Relaxed structures from a DFT study of an N vacancy near the interface of SiO2 on Si3N4

They can include metastable forms and reference structures, such as a clean host or a free molecule. Learned potentials proposed many of the starting structures, and made any amorphous part.

A periodic cell (H11N80O75Si97, charge +1), relaxed in r2SCAN:
263
Lattice="11.3 0 0 0 11.3 0 0.0291 0.0511 25.4063" pbc="T T T"
O 6.292 10.131 0.143
N 1.775 6.441 0.34
Si 6.863 8.613 0.251
Si 3.204 9.713 0.31
O 10.508 10.575 0.314
O 8.971 5.902 0.389
N 10.707 7.847 0.432
Si 9.62 2.238 0.685
O 4.986 5.914 0.805
N 4.178 8.349 0.818
O 11.083 2.92 0.921
N 1.665 9.241 0.874
Si 1.153 1.991 1.056
Si 6.115 4.788 1.1
N 3.764 11.132 1.09
N 8.302 3.088 1.308
Si 3.472 3.811 1.334
Si 5.5 10.903 1.285
Si 9.998 6.604 1.423
N 6.256 1.03 1.623
O 2.548 2.522 1.687
N 5.079 3.502 1.744
N 9.251 0.847 1.818
N 6.62 7.951 1.838
Si 10.611 11.108 1.877
N 11.188 5.486 2.015
Si 1.512 6.108 1.964
Si 7.768 1.58 2.08
N 0.671 0.86 2.216
N 2.708 4.947 2.344
Si 5.02 8.402 2.378
N 7.102 5.265 2.451
Si 1.289 9.166 2.568
Si 5.511 2.142 2.737
Si 8.032 3.874 2.823
N 10.968 9.75 2.848
N 5.196 10.041 2.805
N 9.143 7.092 2.921
H 10.253 9.036 2.946
Si 3.745 11.001 2.883
Si 7.387 6.909 2.957
N 1.461 7.518 3.082
N 7.069 2.526 3.427
Si 10.969 4.594 3.47
H 3.611 6.875 3.478
N 2.372 10.157 3.503
N 4.293 1.245 3.642
N 4.391 7.476 3.7
Si 0.696 1.673 3.823
N 0.87 3.404 3.753
N 9.487 3.818 3.766
Si 2.375 4.222 3.854
H 9.713 1.852 4.067
N 10.444 1.256 4.424
Si 9.652 6.701 4.556
N 6.817 7.335 4.595
N 2.407 5.644 4.747
N 11.151 5.969 4.671
Si 1.33 6.893 4.731
N 1.937 1.111 4.908
N 3.424 3.498 5.002
Si 3.503 1.836 5.107
Si 1.873 10.683 5.078
H 7.403 2.449 5.203
N 8.458 5.518 5.156
Si 5.231 7.188 5.166
Si 9.042 3.981 5.496
N 0.298 10.361 5.638
Si 10.24 0.265 5.734
Si 7.778 6.803 5.932
N 9.24 7.765 5.868
N 8.042 2.687 5.975
Si 3.286 4.95 5.976
N 4.837 5.654 6.052
N 1.842 7.664 6.233
N 3.045 10.105 6.232
N 8.873 10.661 6.263
H 5.541 10.667 6.391
H 10.834 4.945 6.491
N 5.071 8.268 6.569
N 4.144 1.506 6.697
N 10.162 4.228 6.741
Si 3.348 8.491 6.804
Si 9.245 9.079 6.896
Si 4.261 11.098 6.94
N 10.685 0.814 7.268
Si 0.332 10.609 7.33
N 2.226 5.102 7.389
Si 5.777 5.252 7.447
N 6.999 6.54 7.412
Si 7.432 2.473 7.556
N 6.027 3.515 7.666
Si 1.82 6.744 7.749
Si 6.357 8.138 7.85
Si 8.063 10.964 7.833
N 6.768 0.846 7.938
N 7.735 9.191 7.859
N 10.703 9.302 7.97
N 1.582 0.185 8.118
Si 4.646 2.514 8.099
Si 10.184 3.706 8.343
N 3.166 7.641 8.334
Si 0.411 1.4 8.449
N 0.522 3.064 8.455
N 8.863 2.618 8.554
Si 1.913 4.002 8.662
N 4.186 10.786 8.674
N 3.251 3.066 8.908
N 4.896 5.502 8.872
N 0.556 6.918 8.945
Si 5.631 0.313 9.194
Si 0.213 8.58 9.272
Si 9.148 1.115 9.446
Si 4.311 6.986 9.439
Si 2.554 10.94 9.386
N 5.66 8.089 9.457
H 5.276 4.942 9.627
N 5.049 1.78 9.741
N 10.173 4.836 9.659
N 1.669 9.513 9.841
N 10.852 0.936 9.917
N 1.703 4.82 10.19
Si 0.234 5.708 10.215
N 6.518 10.593 10.22
H 9.403 4.695 10.298
Si 3.518 2.259 10.429
N 2.299 0.988 10.616
Si 6.006 9.064 10.797
N 8.229 1.493 10.908
N 10.865 8.662 10.873
N 3.876 6.492 11.043
H 8.786 6.957 11.045
Si 0.554 0.81 11.294
Si 7.276 0.157 11.448
Si 2.935 5.016 11.36
Si 1.148 9.21 11.434
N 3.636 3.439 11.742
Si 9.982 7.476 11.701
N 11.188 6.255 11.883
O 7.249 8.74 11.867
N 4.628 9.163 11.858
N 0.855 10.662 12.239
Si 3.815 7.68 12.282
Si 9.129 1.322 12.392
N 2.078 8.068 12.387
N 8.71 10.918 12.362
N 10.811 1.736 12.48
N 6.069 0.138 12.728
O 2.26 5.444 12.797
Si 1.206 6.658 12.939
O 5.52 4.761 12.956
Si 8.162 9.514 12.994
Si 4.755 10.355 13.137
Si 4.451 3.551 13.311
N 9.464 8.243 13.256
O 3.304 11.049 13.33
O 8.044 1.947 13.484
N 4.685 7.126 13.736
H 10.266 8.733 13.666
Si 1.74 10.8 13.68
O 5.393 2.372 13.85
Si 6.588 1.322 13.895
Si 5.936 5.951 13.955
O 7.461 6.646 13.954
Si 0.119 1.979 14.062
O 1.178 0.811 14.372
O 0.952 3.319 14.377
O 0.833 7.009 14.491
O 3.472 3.778 14.615
N 7.674 9.36 14.645
Si 8.371 7.796 14.654
O 1.391 9.586 14.676
N 5.023 9.691 14.736
O 10.203 1.864 15.106
Si 4.586 8.088 15.163
O 6.665 0.537 15.306
O 6.056 5.198 15.388
Si 1.537 8.166 15.429
Si 2.158 3.38 15.494
Si 6.435 10.243 15.55
O 3.097 7.899 15.729
O 9.272 7.696 15.952
O 2.327 1.944 16.287
O 5.652 7.518 16.287
O 1.63 4.508 16.57
Si 10.253 1.877 16.722
Si 6.266 6.057 16.746
O 10.477 5.725 16.872
O 0.849 8.256 16.873
O 0.069 0.834 17.236
O 8.751 1.58 17.162
O 6.232 10.064 17.157
O 10.722 3.272 17.332
O 7.793 6.185 17.288
Si 9.325 6.755 17.289
Si 1.676 0.887 17.399
Si 0.238 4.643 17.431
O 2.008 10.569 17.505
O 5.447 5.255 17.838
Si 1.243 9.248 18.118
O 4.665 2.85 18.344
Si 7.983 1.853 18.549
O 7.27 3.316 18.54
Si 5.866 10.821 18.567
O 4.403 0.206 18.679
O 6.842 0.767 18.708
Si 5.786 3.958 18.746
O 9.684 7.489 18.685
O 11.109 9.685 18.739
O 2.254 1.569 18.752
O 0.476 5.016 18.961
Si 3.836 1.672 19.106
O 2.103 8.367 19.195
Si 9.996 8.84 19.564
O 9.05 1.562 19.718
O 8.571 9.565 19.755
O 6.053 9.849 19.856
O 5.735 4.59 20.221
O 3.824 6.527 20.233
Si 2.498 7.443 20.495
Si 0.715 4.939 20.553
O 3.95 2.117 20.652
O 1.841 3.792 20.735
Si 7.364 9.833 20.826
O 1.295 6.42 20.93
Si 4.827 5.587 21.12
O 10.615 8.734 21.064
Si 8.958 0.994 21.24
O 10.642 4.524 21.354
Si 3.135 3.216 21.518
O 7.654 11.32 21.456
O 10.228 0.052 21.583
O 2.866 8.443 21.723
O 3.982 4.515 22.003
O 5.783 6.519 21.998
O 7.245 8.697 21.979
O 8.939 2.386 22.071
Si 10.831 9.959 22.145
O 1.109 10.263 22.378
Si 10.026 3.519 22.511
O 2.648 2.4 22.798
Si 6.807 7.396 22.88
O 11.268 2.633 23.026
Si 2.174 9.194 22.969
O 8.088 6.475 23.285
O 10.106 9.457 23.493
Si 1.406 2.889 23.681
O 9.32 4.305 23.741
O 1.455 4.574 23.735
O 1.255 8.128 23.785
O 3.666 6.525 24.008
O 3.212 9.807 24.064
N 6.104 7.775 24.398
Si 8.313 5.355 24.456
Si 2.532 5.473 24.576
H 9.504 1.803 24.723
O 1.521 1.837 24.909
O 6.902 4.753 25.032
Si 4.694 7.15 25.137
Si 9.952 9.255 25.087
O 3.351 4.213 25.19
Si 1.061 7.965 25.378
O 8.434 8.877 25.363

A periodic cell (H11N80O75Si97, charge +1), relaxed in r2SCAN:
263
Lattice="11.3 0 0 0 11.3 0 0.0291 0.0511 25.4063" pbc="T T T"
O 6.298 10.154 0.146
Si 6.87 8.634 0.242
N 1.796 6.479 0.343
Si 3.21 9.74 0.31
O 10.505 10.597 0.337
O 8.997 5.907 0.378
N 10.718 7.877 0.436
Si 9.633 2.259 0.696
O 4.992 5.939 0.8
N 4.184 8.375 0.818
N 1.671 9.276 0.884
O 11.083 2.956 0.957
Si 1.153 2.025 1.067
Si 6.122 4.814 1.085
N 3.77 11.155 1.099
N 8.299 3.101 1.292
Si 3.479 3.838 1.326
Si 5.505 10.921 1.289
Si 10.012 6.624 1.409
N 6.264 1.047 1.629
O 2.556 2.548 1.686
N 5.088 3.525 1.733
N 6.63 7.977 1.836
N 9.268 0.878 1.856
Si 10.621 11.131 1.895
N 11.211 5.518 2.005
Si 1.533 6.141 1.962
Si 7.774 1.601 2.083
N 0.673 0.896 2.241
N 2.724 4.974 2.345
N 7.111 5.291 2.439
Si 5.029 8.423 2.374
Si 1.302 9.197 2.58
Si 5.517 2.169 2.729
Si 8.038 3.9 2.799
N 5.2 10.06 2.812
Si 7.399 6.934 2.949
N 9.155 7.11 2.913
H 10.269 9.055 2.938
N 10.98 9.779 2.879
Si 3.752 11.023 2.891
N 1.482 7.548 3.082
N 7.075 2.558 3.422
Si 10.988 4.62 3.449
H 3.64 6.876 3.473
N 2.373 10.192 3.528
N 4.305 1.271 3.643
N 9.499 3.849 3.732
N 4.408 7.491 3.697
Si 0.716 1.708 3.846
N 0.889 3.436 3.758
Si 2.395 4.25 3.855
H 9.721 1.834 4.099
N 10.479 1.311 4.51
Si 9.666 6.719 4.545
N 6.838 7.363 4.594
N 2.429 5.674 4.747
N 11.17 5.998 4.654
Si 1.349 6.921 4.724
N 1.959 1.149 4.938
N 3.443 3.524 5.007
Si 3.534 1.862 5.113
Si 1.896 10.722 5.112
H 7.413 2.481 5.179
N 8.472 5.54 5.157
Si 5.251 7.206 5.16
Si 9.063 3.997 5.452
N 0.322 10.433 5.72
Si 10.28 0.316 5.816
N 8.067 2.699 5.947
Si 7.792 6.825 5.933
N 9.262 7.784 5.866
Si 3.313 4.982 5.972
N 4.871 5.668 6.041
N 1.845 7.704 6.224
N 3.089 10.132 6.237
N 8.911 10.677 6.296
H 10.918 4.926 6.352
H 5.583 10.672 6.451
N 10.242 4.225 6.639
N 5.081 8.277 6.567
N 4.203 1.523 6.697
Si 3.362 8.511 6.801
Si 9.288 9.067 6.923
Si 4.292 11.118 6.972
N 10.649 0.8 7.435
N 2.265 5.149 7.38
Si 5.799 5.271 7.445
N 7.016 6.556 7.418
Si 0.349 10.601 7.417
Si 7.481 2.509 7.535
N 6.073 3.537 7.659
Si 1.825 6.78 7.744
Si 7.969 10.902 7.738
N 7.72 9.177 7.824
Si 6.33 8.129 7.869
N 6.846 0.876 7.975
N 10.71 9.295 8.014
N 1.653 0.18 8.11
Si 4.684 2.544 8.098
Si 10.272 3.761 8.247
N 0.599 3.102 8.344
N 3.171 7.669 8.327
Si 0.565 1.445 8.453
N 8.938 2.683 8.475
Si 1.967 4.049 8.648
N 4.229 10.831 8.708
N 3.28 3.078 8.889
N 4.907 5.523 8.863
N 0.578 6.936 8.945
Si 5.666 0.363 9.253
Si 0.238 8.578 9.324
Si 9.418 1.295 9.389
Si 4.296 6.996 9.45
Si 2.6 10.948 9.426
N 5.621 8.123 9.467
N 10.223 4.835 9.585
H 5.283 4.969 9.626
N 5.106 1.844 9.736
N 11.047 1.043 9.933
N 1.692 9.535 9.865
H 9.369 4.805 10.123
N 1.711 4.822 10.174
Si 0.244 5.721 10.215
N 6.54 10.593 10.216
Si 3.567 2.293 10.43
N 2.383 0.998 10.639
Si 8.099 11.126 10.618
N 8.47 1.499 10.817
Si 5.89 9.107 10.837
N 10.903 8.674 10.906
N 3.868 6.487 11.043
H 8.804 7.028 11.058
Si 0.642 0.815 11.368
Si 2.928 5.018 11.364
Si 1.182 9.197 11.474
N 3.67 3.472 11.713
Si 9.978 7.522 11.788
N 11.177 6.24 11.85
O 7.076 8.728 11.909
N 4.489 9.179 11.891
N 8.742 10.737 12.168
Si 3.778 7.641 12.32
N 0.959 10.66 12.279
Si 9.107 1.173 12.382
N 2.049 8.007 12.399
N 10.795 1.614 12.538
O 2.24 5.408 12.794
O 5.606 4.752 12.936
Si 1.164 6.609 12.951
Si 7.467 9.932 12.979
N 6.12 11.067 12.968
Si 4.532 3.543 13.257
N 9.627 8.159 13.334
Si 4.638 10.259 13.293
O 8.05 1.666 13.527
O 3.287 11.143 13.485
O 5.417 2.241 13.553
H 10.232 8.944 13.557
N 4.668 7.074 13.754
Si 1.729 10.757 13.796
Si 6.534 1.157 13.889
Si 6.015 5.973 13.924
O 7.464 6.765 13.902
Si 0.105 1.9 14.106
O 1.168 3.106 14.189
O 0.856 6.897 14.525
Si 8.425 7.951 14.536
O 0.925 0.586 14.581
O 3.6 3.734 14.608
N 7.598 9.466 14.629
O 1.557 9.441 14.681
N 4.88 9.578 14.879
O 10.221 2.139 15.155
Si 4.543 7.95 15.247
O 6.191 5.173 15.332
O 6.452 0.558 15.407
Si 2.24 3.297 15.414
Si 1.554 8.037 15.473
Si 6.319 10.225 15.619
O 3.079 7.655 15.843
O 9.123 7.798 15.979
O 2.421 1.873 16.223
O 5.672 7.434 16.318
O 1.542 4.379 16.45
Si 6.346 5.991 16.721
Si 10.229 1.991 16.766
O 10.525 5.82 16.813
O 0.826 8.254 16.885
O 8.742 1.555 17.149
O 0.083 0.973 17.236
Si 9.321 6.806 17.244
O 6.181 10.011 17.225
O 7.846 6.107 17.327
Si 1.689 0.909 17.366
Si 0.215 4.676 17.388
O 10.572 3.38 17.476
O 1.972 10.588 17.479
O 5.477 5.173 17.765
Si 1.222 9.269 18.107
O 4.685 2.818 18.36
Si 7.979 1.814 18.544
O 7.284 3.281 18.575
Si 5.839 10.8 18.615
O 4.378 0.184 18.737
O 6.832 0.736 18.719
O 2.26 1.6 18.718
Si 5.805 3.932 18.738
O 9.687 7.514 18.666
O 11.096 9.721 18.735
O 0.579 5.084 18.894
Si 3.829 1.667 19.119
O 2.098 8.412 19.196
Si 9.987 8.857 19.549
O 9.062 1.519 19.699
O 8.563 9.582 19.767
O 6.036 9.852 19.92
O 5.735 4.619 20.192
O 3.833 6.564 20.213
Si 0.732 4.973 20.498
Si 2.503 7.475 20.48
O 3.926 2.123 20.664
O 1.836 3.813 20.726
Si 7.371 9.851 20.849
O 1.306 6.446 20.919
Si 4.833 5.614 21.093
O 10.614 8.757 21.056
Si 8.969 1.004 21.233
O 10.649 4.551 21.293
Si 3.131 3.245 21.512
O 7.667 11.336 21.482
O 10.242 0.078 21.6
O 2.878 8.459 21.724
O 8.95 2.417 22.032
O 3.982 4.548 21.98
O 5.79 6.537 21.988
O 7.267 8.719 22.007
Si 10.841 9.976 22.135
O 1.119 10.28 22.372
Si 10.035 3.554 22.46
O 2.655 2.453 22.815
Si 6.811 7.411 22.875
O 11.273 2.674 22.999
Si 2.185 9.216 22.962
O 8.095 6.499 23.286
O 10.127 9.482 23.499
Si 1.397 2.93 23.677
O 9.329 4.329 23.705
O 1.441 4.614 23.75
O 1.268 8.156 23.791
O 3.672 6.552 24.003
O 3.217 9.834 24.067
Si 8.33 5.37 24.438
N 6.109 7.795 24.396
Si 2.534 5.505 24.571
H 9.546 1.808 24.737
O 1.493 1.878 24.915
O 6.915 4.776 25.024
Si 4.699 7.175 25.131
Si 9.96 9.28 25.087
O 3.354 4.244 25.186
Si 1.072 7.998 25.382
O 8.443 8.897 25.363

A periodic cell (H11N80O75Si97, charge +1), relaxed in r2SCAN:
263
Lattice="11.3 0 0 0 11.3 0 0.0291 0.0511 25.4063" pbc="T T T"
O 6.333 10.139 0.128
Si 6.902 8.617 0.233
N 1.816 6.46 0.333
Si 3.24 9.73 0.29
O 10.537 10.589 0.32
O 9.023 5.905 0.383
N 10.748 7.867 0.436
Si 9.668 2.26 0.683
O 5.015 5.93 0.795
N 4.214 8.367 0.801
O 11.12 2.951 0.942
N 1.701 9.259 0.859
Si 1.19 2.019 1.047
Si 6.152 4.813 1.085
N 3.806 11.145 1.08
N 8.337 3.1 1.291
Si 3.51 3.834 1.317
Si 5.543 10.911 1.268
Si 10.035 6.622 1.42
N 6.299 1.038 1.613
O 2.589 2.543 1.676
N 5.118 3.519 1.726
N 9.303 0.874 1.838
N 6.66 7.962 1.827
Si 10.656 11.127 1.875
N 11.23 5.509 2.013
Si 1.553 6.124 1.953
Si 7.809 1.595 2.07
N 0.715 0.887 2.218
N 2.755 4.968 2.338
N 7.136 5.287 2.443
Si 5.059 8.409 2.355
Si 1.327 9.17 2.545
Si 5.55 2.161 2.713
Si 8.067 3.897 2.797
N 5.24 10.049 2.792
N 9.181 7.111 2.928
N 11.019 9.776 2.858
Si 3.795 11.008 2.868
Si 7.425 6.932 2.959
H 10.299 9.065 2.956
N 1.502 7.532 3.073
N 7.105 2.547 3.41
H 3.666 6.856 3.431
Si 11.007 4.625 3.466
N 2.418 10.157 3.483
N 4.339 1.259 3.63
N 9.515 3.856 3.745
N 4.427 7.473 3.669
Si 0.747 1.712 3.814
N 0.917 3.437 3.751
Si 2.426 4.245 3.848
H 9.761 1.852 4.061
N 10.519 1.324 4.465
Si 9.685 6.735 4.577
N 6.847 7.374 4.598
N 2.447 5.662 4.747
N 11.186 5.996 4.669
Si 1.368 6.912 4.722
N 1.98 1.113 4.909
N 3.468 3.506 5.002
Si 1.892 10.678 5.028
Si 3.554 1.838 5.088
Si 5.253 7.199 5.143
H 7.432 2.477 5.16
N 8.48 5.555 5.172
Si 9.058 4.006 5.461
H 6.299 10.766 5.63
Si 10.299 0.292 5.732
N 0.341 10.373 5.663
N 8.083 2.682 5.935
N 9.284 7.793 5.903
Si 3.325 4.971 5.977
N 4.88 5.666 6.042
Si 7.807 6.853 5.951
N 8.912 10.669 6.052
N 1.861 7.7 6.221
N 3.053 10.159 6.232
H 10.882 4.946 6.408
N 5.049 8.301 6.521
N 4.091 1.514 6.749
N 10.213 4.226 6.667
Si 7.309 10.8 6.699
Si 3.362 8.529 6.806
Si 9.216 9.158 6.898
Si 3.375 0.092 7.333
N 10.739 0.758 7.325
N 2.278 5.142 7.39
Si 5.815 5.257 7.443
N 7.002 6.562 7.419
Si 0.34 10.568 7.357
Si 7.493 2.422 7.517
N 7.548 9.252 7.522
N 6.09 3.513 7.638
Si 1.826 6.779 7.747
N 6.817 0.788 7.817
Si 6.281 8.131 7.819
N 10.659 9.325 8.01
N 1.731 0.182 8.131
Si 4.705 2.558 8.122
N 0.594 3.092 8.326
Si 10.245 3.731 8.264
N 3.166 7.683 8.335
Si 0.496 1.445 8.435
N 8.941 2.608 8.488
Si 1.964 4.035 8.654
N 4.112 10.835 8.78
N 3.278 3.059 8.916
N 4.915 5.516 8.86
N 0.556 6.933 8.937
Si 5.688 0.311 9.144
Si 0.16 8.568 9.321
Si 4.304 6.996 9.447
N 5.616 8.144 9.446
Si 9.336 1.352 9.614
N 10.205 4.811 9.599
H 5.3 4.981 9.632
Si 2.559 10.91 9.643
N 5.127 1.798 9.686
N 11.052 1.072 9.95
N 1.602 9.529 9.899
H 9.4 4.699 10.202
N 1.702 4.817 10.171
Si 0.227 5.708 10.215
N 6.516 10.619 10.216
Si 3.599 2.268 10.445
Si 8.085 11.21 10.627
N 2.38 0.988 10.733
Si 5.881 9.142 10.827
N 10.827 8.638 10.905
N 8.401 1.678 11.014
N 3.857 6.486 11.033
H 8.745 6.959 11.101
Si 0.586 0.827 11.424
Si 2.929 5.007 11.356
Si 1.089 9.166 11.506
N 3.686 3.463 11.713
Si 9.924 7.478 11.804
N 11.149 6.214 11.852
O 7.046 8.754 11.92
N 4.456 9.187 11.88
N 8.703 10.789 12.214
Si 3.753 7.644 12.309
N 0.9 10.64 12.302
N 2.008 7.986 12.39
Si 9.041 1.206 12.504
N 10.766 1.613 12.595
O 2.229 5.39 12.782
O 5.602 4.752 12.925
Si 1.14 6.579 12.949
Si 7.436 9.962 12.989
N 6.076 11.079 13.008
Si 4.532 3.549 13.272
N 9.604 8.149 13.339
Si 4.604 10.251 13.305
H 10.181 8.966 13.518
O 3.241 11.119 13.5
O 5.4 2.248 13.601
O 8.029 1.634 13.716
N 4.643 7.064 13.74
Si 1.687 10.732 13.818
Si 6.002 5.974 13.912
O 7.445 6.771 13.895
Si 6.49 1.146 13.97
Si 0.114 1.898 14.14
O 1.213 3.072 14.172
O 0.832 6.858 14.524
Si 8.398 7.958 14.539
O 0.896 0.559 14.621
O 3.602 3.761 14.625
N 7.565 9.466 14.639
O 1.518 9.403 14.682
N 4.839 9.551 14.886
O 10.264 2.211 15.205
Si 4.51 7.923 15.241
O 6.186 5.165 15.316
Si 2.248 3.29 15.422
O 6.357 0.529 15.476
Si 1.525 7.998 15.473
Si 6.274 10.19 15.64
O 3.049 7.612 15.836
O 9.101 7.784 15.98
O 2.429 1.865 16.23
O 5.64 7.409 16.312
O 1.513 4.356 16.45
Si 6.328 5.973 16.711
Si 10.242 1.998 16.806
O 10.495 5.791 16.819
O 0.811 8.224 16.891
O 8.752 1.538 17.149
Si 9.299 6.791 17.242
O 6.153 9.948 17.245
O 0.089 0.965 17.255
O 7.821 6.098 17.331
Si 1.695 0.892 17.366
Si 0.203 4.668 17.407
O 1.971 10.567 17.465
O 10.574 3.366 17.566
O 5.461 5.138 17.745
Si 1.223 9.25 18.099
O 4.686 2.788 18.347
Si 7.975 1.785 18.538
O 7.279 3.25 18.565
Si 5.837 10.763 18.623
O 6.839 0.696 18.703
O 2.267 1.571 18.725
Si 5.802 3.906 18.723
O 9.673 7.505 18.662
O 11.1 9.707 18.732
O 4.38 0.154 18.752
O 0.597 5.118 18.895
Si 3.836 1.641 19.117
O 2.106 8.399 19.188
Si 9.987 8.846 19.542
O 9.055 1.501 19.7
O 8.57 9.582 19.765
O 6.04 9.834 19.941
O 5.743 4.603 20.173
O 3.857 6.561 20.203
Si 0.752 4.976 20.497
Si 2.525 7.468 20.471
O 3.946 2.115 20.657
O 1.854 3.809 20.71
O 1.335 6.441 20.933
Si 7.383 9.842 20.855
O 10.617 8.742 21.048
Si 4.854 5.605 21.078
Si 8.978 0.993 21.235
O 10.672 4.546 21.293
Si 3.15 3.241 21.496
O 7.676 11.326 21.494
O 10.252 0.065 21.6
O 2.907 8.458 21.709
O 8.97 2.409 22.031
O 3.999 4.544 21.969
O 5.821 6.518 21.976
O 7.297 8.705 22.009
Si 10.853 9.961 22.124
O 1.133 10.264 22.358
Si 10.057 3.546 22.457
O 2.677 2.445 22.798
Si 6.84 7.392 22.866
Si 2.206 9.206 22.946
O 11.295 2.663 22.993
O 8.125 6.483 23.282
O 10.152 9.461 23.493
Si 1.422 2.92 23.662
O 9.361 4.318 23.711
O 1.468 4.602 23.739
O 1.296 8.137 23.775
O 3.698 6.541 23.994
O 3.24 9.827 24.049
Si 8.361 5.363 24.442
N 6.14 7.776 24.388
Si 2.561 5.492 24.559
H 9.572 1.81 24.726
O 1.529 1.867 24.898
O 6.946 4.77 25.027
Si 4.727 7.163 25.12
Si 9.989 9.268 25.08
O 3.382 4.233 25.176
Si 1.097 7.978 25.363
O 8.475 8.884 25.363
